Relaxed crystal structures

AgFeF3 (Cmmm), relaxed in r2SCAN+U:
{"group": "Cmmm", "cell": {"a": 5.509, "b": 5.877, "c": 4.111}, "sites": [["Ag", "2a", 0, 0, 0], ["Fe", "2c", 0.5, 0, 0.5], ["F", "2b", 0.5, 0, 0], ["F", "4f", 0.25, 0.25, 0.5]]}

CdFeF4 (I41/a), relaxed in r2SCAN+U:
{"group": "I4_1/a", "origin": 1, "cell": {"a": 5.293, "c": 10.68}, "sites": [["Fe", "4a", 0, 0, 0], ["Cd", "4b", 0, 0, 0.5], ["F", "16f", 0.2515, 0.2082, 0.0969]]}

CdFeF4 (C2/c), relaxed in r2SCAN+U:
{"group": "C2/c", "cell": {"a": 7.143, "b": 10.86, "c": 5.257, "beta": 132.16}, "sites": [["Cd", "4e", 0, 0.1337, 0.25], ["Fe", "4e", 0, 0.5982, 0.25], ["F", "8f", 0.1665, 0.2854, 0.6573], ["F", "8f", 0.2448, 0.4718, 0.2422]]}

CdFeF4 (I4/mcm), relaxed in r2SCAN+U:
{"group": "I4/mcm", "cell": {"a": 5.278, "c": 10.639}, "sites": [["Cd", "4a", 0, 0, 0.25], ["Fe", "4d", 0, 0.5, 0], ["F", "16l", 0.2076, 0.7076, 0.1246]]}

CdFeF4 (P21/c), relaxed in r2SCAN+U:
{"group": "P2_1/c", "cell": {"a": 5.92, "b": 4.925, "c": 5.924, "beta": 109.07}, "sites": [["Fe", "2a", 0, 0, 0], ["Cd", "2d", 0.5, 0, 0.5], ["F", "4e", 0.8677, 0.2967, 0.1575], ["F", "4e", 0.3445, 0.3412, 0.6324]]}

CdFeF4 (P2/c), relaxed in r2SCAN+U:
{"group": "P2/c", "cell": {"a": 5.065, "b": 5.831, "c": 5.397, "beta": 94.19}, "sites": [["Cd", "2f", 0.5, 0.694, 0.25], ["Fe", "2e", 0, 0.168, 0.25], ["F", "4g", 0.2251, 0.914, 0.4412], ["F", "4g", 0.2566, 0.4024, 0.4036]]}

CdFeF4 (Pmn21), relaxed in r2SCAN+U:
{"group": "Pmn2_1", "cell": {"a": 3.421, "b": 9.858, "c": 4.871}, "sites": [["Fe", "2a", 0, 0.8864, 0], ["Cd", "2a", 0, 0.3633, 0.0022], ["F", "2a", 0, 0.0239, 0.2996], ["F", "2a", 0, 0.7425, 0.7096], ["F", "2a", 0, 0.5247, 0.3197], ["F", "2a", 0, 0.2078, 0.6781]]}

CdFeF4 (I41/amd), relaxed in r2SCAN+U:
{"group": "I4_1/amd", "origin": 2, "cell": {"a": 7.005, "c": 7.145}, "sites": [["Cd", "4a", 0, 0.75, 0.125], ["Fe", "4b", 0, 0.25, 0.375], ["F", "16h", 0, 0.0641, 0.1722]]}

AgFeF3 (Cmcm), relaxed in r2SCAN+U:
{"group": "Cmcm", "cell": {"a": 3.194, "b": 10.524, "c": 7.583}, "sites": [["Ag", "4c", 0, 0.2468, 0.25], ["Fe", "4a", 0, 0, 0], ["F", "4c", 0, 0.9376, 0.25], ["F", "8f", 0, 0.6276, 0.4566]]}
